Relaxed surfaces of Ca2SiO3CN2 (P-62m)

Miller indices refer to the conventional cell with roughly a = 6.7 Å, c = 9.6 Å. A slab's termination, or an adsorbate's site, needn't be the most stable one. Unless it was free, the lattice is the bulk crystal's, which may come from another functional.

A (10-10) slab (6 C, 12 Ca, 12 N, 18 O and 6 Si atoms), relaxed in r2SCAN:
54
Lattice="6.6251 0 0 0 9.8728 0 0 0 24.9459" pbc="T T F"
O 2.313 1.48 7.475
O 2.313 8.393 7.475
N 6.356 3.709 7.831
C 6.357 4.936 7.823
N 6.356 6.164 7.831
Ca 4.439 2.444 7.93
Ca 4.439 7.428 7.93
Si 2.547 0 8.004
O 4.233 0 8.252
O 1.833 0 9.516
Ca 1.094 2.538 9.465
Ca 1.094 7.335 9.465
N 3.317 3.707 9.63
C 3.324 4.936 9.631
N 3.317 6.166 9.63
Si 5.112 0 9.666
O 5.758 1.449 9.678
O 5.758 8.423 9.678
O 4.072 0 10.935
Si 2.418 0 11.06
N 6.619 3.707 11.497
C 6.618 4.936 11.498
N 6.619 6.166 11.497
O 2.083 1.441 11.642
Ca 4.419 2.527 11.611
Ca 4.419 7.346 11.611
O 2.083 8.431 11.642
O 5.396 1.441 13.303
Ca 1.106 2.527 13.335
Ca 1.106 7.346 13.335
O 5.396 8.431 13.303
N 3.306 3.707 13.449
C 3.305 4.936 13.448
N 3.306 6.166 13.449
Si 5.731 0 13.886
O 0.76 0 14.011
Si 1.799 0 15.279
O 2.446 1.449 15.268
N 0.004 3.707 15.316
C 0.012 4.936 15.315
N 0.004 6.166 15.316
O 2.446 8.423 15.268
O 5.146 0 15.43
Ca 4.407 2.538 15.481
Ca 4.407 7.335 15.481
O 0.921 0 16.694
Si 5.859 0 16.942
Ca 1.126 2.444 17.016
Ca 1.126 7.428 17.016
N 3.043 3.709 17.115
C 3.044 4.936 17.123
N 3.043 6.164 17.115
O 5.626 1.48 17.471
O 5.626 8.393 17.471

A (11-22) slab (12 C, 24 Ca, 24 N, 36 O and 12 Si atoms), relaxed in r2SCAN with the first 49 atoms held:
108
Lattice="11.4749 0 0 0 11.8896 0 0 0 27.8949" pbc="T T F"
Ca 3.808 3.637 11.59
Ca 7.667 3.637 11.59
Ca 0 3.653 11.566
Ca 1.929 9.672 11.65
Ca 5.737 9.688 11.626
Ca 9.546 9.672 11.65
O 3.643 8.226 11.872
O 7.832 8.226 11.872
C 0 0.407 12.07
C 3.825 0.407 12.07
C 7.65 0.407 12.07
O 0 8.051 12.133
O 4.41 5.925 12.707
O 7.065 5.925 12.707
N 0 1.43 12.757
N 3.825 1.428 12.755
N 7.65 1.428 12.755
O 2.094 3.98 13.011
O 9.381 3.98 13.011
O 5.737 3.804 13.273
O 0 5.361 13.548
Si 5.737 5.375 13.526
Si 1.519 4.995 14.093
Si 9.956 4.995 14.093
N 1.912 9.431 14.136
N 5.737 9.428 14.134
N 9.562 9.431 14.136
Ca 1.929 1.792 14.34
Ca 5.737 1.808 14.316
Ca 9.546 1.792 14.34
Ca 0 7.842 14.376
Ca 3.808 7.826 14.4
Ca 7.667 7.826 14.4
O 2.094 6.381 14.622
O 9.381 6.381 14.622
C 1.912 10.451 14.821
C 5.737 10.451 14.821
C 9.562 10.451 14.821
O 5.737 6.205 14.884
O 1.327 4.079 15.457
O 10.148 4.079 15.457
N 1.912 11.472 15.505
N 5.737 11.474 15.507
N 9.562 11.472 15.505
O 3.643 2.134 15.762
O 7.832 2.134 15.762
O 0 1.959 16.023
Si 0 3.529 16.277
O 5.737 3.515 16.299
O 2.081 7.437 7.59
O 9.394 7.437 7.59
O 0 9.18 7.987
Si 1.532 8.66 8.408
Si 9.943 8.66 8.408
O 2.261 10.061 8.736
O 9.214 10.061 8.736
N 5.737 0.782 8.825
N 1.707 1.181 8.827
N 9.768 1.181 8.827
Ca 0 11.439 8.851
Ca 1.973 5.658 8.956
Ca 9.502 5.658 8.956
Ca 3.592 11.77 8.996
Ca 7.883 11.77 8.996
C 1.769 2.276 9.369
C 9.706 2.276 9.369
C 5.737 1.793 9.556
N 1.842 3.371 9.928
N 9.633 3.371 9.928
O 1.318 8.025 9.965
O 10.157 8.025 9.965
N 5.737 2.772 10.282
O 3.558 5.815 10.349
O 7.917 5.815 10.349
O 0 5.798 10.354
Si 0 7.37 10.702
O 5.737 7.31 10.815
Si 4.236 6.841 11.333
Si 7.239 6.841 11.333
N 0 11.277 11.374
N 3.838 11.27 11.378
N 7.637 11.27 11.378
N 0 7.422 16.809
Ca 0 11.739 16.849
Si 4.219 3.167 16.889
Si 7.256 3.167 16.889
Ca 3.865 11.811 16.899
Ca 7.61 11.811 16.899
Ca 1.905 5.959 17.049
Ca 5.737 5.958 17.037
Ca 9.57 5.959 17.049
N 3.824 7.663 16.958
N 7.651 7.663 16.958
O 3.656 4.616 17.208
O 7.819 4.616 17.208
C 0 8.58 17.286
O 0 4.369 17.621
C 3.899 8.72 17.601
C 7.575 8.72 17.601
N 0 9.701 17.732
O 5.737 0.173 18.009
N 3.986 9.769 18.23
N 7.489 9.769 18.23
O 4.406 2.317 18.306
O 7.069 2.317 18.306
Si 5.737 1.523 18.917
Ca 5.737 10.607 19.607
O 5.737 0.961 20.385

A (10-11) slab (9 C, 18 Ca, 18 N, 27 O and 9 Si atoms), relaxed in r2SCAN with the first 38 atoms held:
81
Lattice="6.6251 0 0 3.3125 11.4188 0 0 0 30.5777" pbc="T T F"
O 7.391 7.869 11.757
Si 5.748 7.773 11.922
Ca 4.397 10.717 11.877
N 6.625 3.408 12.054
N 3.313 0.32 12.471
Ca 4.426 4.442 12.635
O 2.103 5.456 13.033
C 3.313 1.385 13.09
O 5.416 8.734 13.146
Ca 7.739 9.747 13.545
N 3.313 2.45 13.709
N 3.313 10.781 14.126
Ca 1.085 3.473 14.303
Si 2.436 6.416 14.257
O 4.079 6.32 14.422
O 8.728 7.955 14.486
C 6.625 0.424 14.743
O 5.731 4.403 14.844
Ca 4.426 8.803 15.169
N 6.625 1.487 15.361
O 1.78 5.653 15.57
Si 5.066 5.653 15.57
N 6.625 9.82 15.779
Ca 4.426 2.503 15.971
O 5.731 6.903 16.296
C 6.625 10.882 16.397
O 2.103 3.351 16.654
O 4.079 4.986 16.718
Ca 7.71 7.834 16.837
Si 2.436 4.89 16.883
N 3.313 0.526 17.014
N 3.313 8.856 17.431
Ca 1.114 1.559 17.595
O 5.416 2.573 17.994
O 2.103 5.851 18.107
C 3.313 9.921 18.05
Ca 4.426 6.864 18.505
N 3.313 10.986 18.669
N 6.682 2.992 7.819
O 5.193 8.343 8.114
C 6.52 4.045 8.408
Ca 1.347 1.39 8.816
N 6.359 5.102 9.024
Si 5.735 9.278 9.235
Ca 4.441 6.509 9.285
N 3.418 2.136 9.526
O 7.398 9.295 9.48
O 5.404 10.845 9.471
C 3.388 3.281 9.958
O 2.504 7.289 10.027
Ca 4.404 0.172 10.285
N 3.337 4.421 10.412
Si 8.373 8.549 10.586
O 5.129 8.605 10.657
N 6.602 1.261 10.849
Ca 7.796 5.481 10.926
O 9.007 9.808 11.382
C 6.607 2.339 11.451
O 5.398 6.242 11.772
Ca 4.373 0.64 19.137
N 6.622 7.871 19.232
Si 5.735 3.444 19.28
O 7.376 3.377 19.434
O 5.397 4.986 19.601
C 6.628 8.948 19.808
O 2.412 1.479 19.851
Ca 7.816 5.778 20.066
N 6.64 10.041 20.395
O 5.124 2.529 20.512
Si 1.72 2.711 20.609
N 3.311 6.88 20.814
Ca 4.45 11.105 20.791
O 2.408 4.011 21.198
C 3.355 8.03 21.245
O 0.759 1.932 21.703
Ca 4.326 4.811 21.741
N 3.393 9.179 21.674
Si 5.743 2.077 22.021
O 5.309 0.539 22.158
Ca 7.975 9.97 22.337
O 5.362 3.271 22.968

A (20-21) slab (12 C, 24 Ca, 24 N, 36 O and 12 Si atoms), relaxed in r2SCAN with the first 44 atoms held:
108
Lattice="6.6251 0 0 3.3125 20.5622 0 0 0 28.2552" pbc="T T F"
N 3.313 0.892 11.877
Ca 7.71 14.938 11.975
C 3.313 2.072 12.22
O 2.103 8.684 12.339
O 5.731 15.972 12.276
Ca 4.426 9.763 12.481
N 3.313 3.252 12.563
Si 5.066 17.36 12.679
O 8.405 17.36 12.679
N 6.625 10.906 12.795
Ca 1.114 4.395 12.878
O 5.416 5.475 13.02
C 6.625 12.086 13.138
O 5.731 18.749 13.083
Ca 7.71 19.782 13.383
N 6.625 13.266 13.481
N 6.625 0.355 13.713
O 5.416 8.251 13.826
Ca 4.426 14.4 13.828
Si 5.748 6.703 13.976
O 4.079 16.99 13.954
C 6.625 1.538 14.057
Si 9.061 16.937 14.138
O 7.391 6.649 14.159
Ca 7.739 9.239 14.285
O 8.728 15.388 14.287
N 6.625 2.722 14.4
N 3.313 10.373 14.632
Ca 4.397 3.857 14.73
O 2.418 4.891 15.031
C 3.313 11.553 14.975
O 8.728 18.164 15.094
Ca 4.426 19.244 15.236
N 3.313 12.733 15.318
Si 1.754 6.279 15.434
O 5.092 6.279 15.434
Ca 7.739 13.876 15.632
N 6.625 20.387 15.55
O 2.418 7.667 15.837
O 5.416 14.956 15.774
C 3.313 1.005 15.893
Ca 4.397 8.701 16.138
N 3.313 2.185 16.236
N 6.625 9.836 16.468
O 1.77 7.042 7.586
O 2.138 9.855 8.32
Si 2.347 8.264 8.387
O 4.016 8.202 8.588
Ca 4.31 10.604 8.874
Ca 0.981 5.678 9.249
N 6.182 11.925 9.225
O 5.645 6.4 9.638
C 6.26 13.073 9.648
Si 4.98 7.818 9.855
O 1.744 7.916 9.944
N 6.333 14.218 10.088
N 0.611 1.583 10.17
O 5.667 9.217 10.24
O 8.847 16.461 10.324
C 6.94 2.711 10.447
Ca 7.621 10.33 10.353
Ca 4.394 15.44 10.363
N 6.654 3.905 10.73
N 3.251 11.423 10.958
Ca 4.531 4.886 11.1
O 8.83 19.328 11.127
O 4.06 7.55 11.212
Si 9.092 17.775 11.188
C 3.283 12.586 11.347
Si 2.427 7.476 11.36
O 4.158 17.708 11.356
Ca 4.397 20.36 11.419
O 2.121 5.911 11.515
N 3.302 13.757 11.743
Ca 1.16 3.315 16.328
O 5.372 17.703 16.606
O 7.421 5.829 16.734
C 6.601 11.013 16.813
Si 5.733 16.153 16.751
Si 5.743 5.939 16.932
O 7.377 16.205 17.041
Ca 7.707 18.741 16.969
N 6.56 12.193 17.169
O 5.301 4.441 17.263
Ca 4.299 13.209 17.544
N 3.29 19.803 17.482
C 0.088 0.464 17.606
N 6.8 1.677 17.713
Ca 7.74 8.182 17.728
O 5.575 7.247 17.81
O 2.38 14.405 17.873
Ca 4.685 2.515 18.153
N 3.052 9.341 18.169
O 5.074 15.755 18.23
Si 8.35 15.783 18.295
C 2.988 10.509 18.527
Ca 4.436 18.109 18.697
N 2.925 11.69 18.872
O 9.01 17.134 18.855
Ca 7.64 12.895 19.137
N 6.525 19.122 19.281
C 6.829 20.338 19.435
N 3.823 0.926 19.581
O 7.361 15.374 19.582
Si 5.662 15.259 19.705
O 5.441 13.699 19.791
Ca 7.393 17.507 20.565
O 5.371 16.506 20.672
